Relaxed point defects in Sr3Ge2O7 (I4/mmm)

Each is one defect in a periodic cell, named by the atoms that it adds and removes. Nearby atoms may have rearranged, and its site needn't be the most stable one. Unless it was free, the lattice is the bulk crystal's, which may come from another functional.

One O vacancy (Ge18O62Sr27), relaxed in r2SCAN:
107
Lattice="11.4691 0 0 0 11.4691 0 -17.2037 -17.2037 9.9689" pbc="T T T"
Sr 0 0 0
Sr 3.814 0 0
Sr 7.656 0 0
O 5.735 1.846 0
O 1.908 1.908 0
O 9.561 1.908 0
Sr 0 3.814 0
Sr 3.781 3.781 0
Sr 7.688 3.781 0
O 1.846 5.735 0
O 9.624 5.735 0
Sr 0 7.656 0
Sr 3.781 7.688 0
Sr 7.688 7.688 0
O 1.908 9.561 0
O 5.735 9.624 0
O 9.561 9.561 0
O 5.735 3.799 1.803
O 3.799 5.735 1.803
O 7.67 5.735 1.803
O 5.735 7.67 1.803
Ge -1.904 -1.904 1.924
O 0 -1.904 1.898
Ge 1.904 -1.904 1.924
O 3.812 -1.904 1.893
Ge 5.735 -1.896 1.913
O 7.657 -1.904 1.893
O -1.904 0 1.898
O 1.904 0 1.898
O 5.735 0 1.937
Ge -1.904 1.904 1.924
O 0 1.904 1.898
Ge 1.904 1.904 1.924
O 3.812 1.904 1.893
Ge 5.735 1.896 1.913
O 7.657 1.904 1.893
O -1.904 3.812 1.893
O 1.904 3.812 1.893
Ge -1.896 5.735 1.913
O 0 5.735 1.937
Ge 1.896 5.735 1.913
Ge 5.735 5.735 1.907
O -1.904 7.657 1.893
O 1.904 7.657 1.893
Sr -3.818 -3.818 3.65
Sr 3.818 -3.818 3.65
Sr -3.818 3.818 3.65
Sr 3.818 3.818 3.65
Sr 0 -3.813 3.674
Sr -3.813 0 3.674
Sr 0 0 3.68
Sr 3.813 0 3.674
Sr 0 3.813 3.674
O -5.735 -5.735 3.765
O -1.94 -5.735 3.802
O 1.94 -5.735 3.802
O -5.735 -1.94 3.802
O -1.908 -1.908 3.816
O 1.908 -1.908 3.816
O -5.735 1.94 3.802
O -1.908 1.908 3.816
O 1.908 1.908 3.816
O 0 -7.675 6.166
O -7.643 -7.643 6.153
O -3.827 -7.643 6.153
O -7.643 -3.827 6.153
O -3.827 -3.827 6.153
O 0 -3.795 6.166
O -7.675 0 6.166
O -3.795 0 6.166
O 0 0 6.204
Sr -9.552 -9.552 6.319
Sr -1.917 -9.552 6.319
Sr -5.735 -9.548 6.295
Sr -9.548 -5.735 6.295
Sr -5.735 -5.735 6.289
Sr -1.921 -5.735 6.295
Sr -9.552 -1.917 6.319
Sr -5.735 -1.921 6.295
Sr -1.917 -1.917 6.319
O -5.735 -11.469 8.032
Ge -7.639 -7.639 8.045
Ge -3.83 -7.639 8.045
O -11.469 -5.735 8.032
Ge -7.639 -3.83 8.045
Ge -3.83 -3.83 8.045
O -7.638 -13.392 8.076
O -3.831 -13.392 8.076
Ge -11.469 -11.469 8.062
Ge -7.63 -11.469 8.056
Ge -3.839 -11.469 8.056
O -7.638 -9.547 8.076
O -3.831 -9.547 8.076
O -13.392 -7.638 8.076
Ge -11.469 -7.63 8.056
O -9.547 -7.638 8.076
O -5.735 -7.638 8.071
O -7.638 -5.735 8.071
O -3.831 -5.735 8.071
O -13.392 -3.831 8.076
Ge -11.469 -3.839 8.056
O -9.547 -3.831 8.076
O -5.735 -3.831 8.071
O -11.469 -13.405 8.166
O -13.405 -11.469 8.166
O -9.534 -11.469 8.166
O -11.469 -9.534 8.166
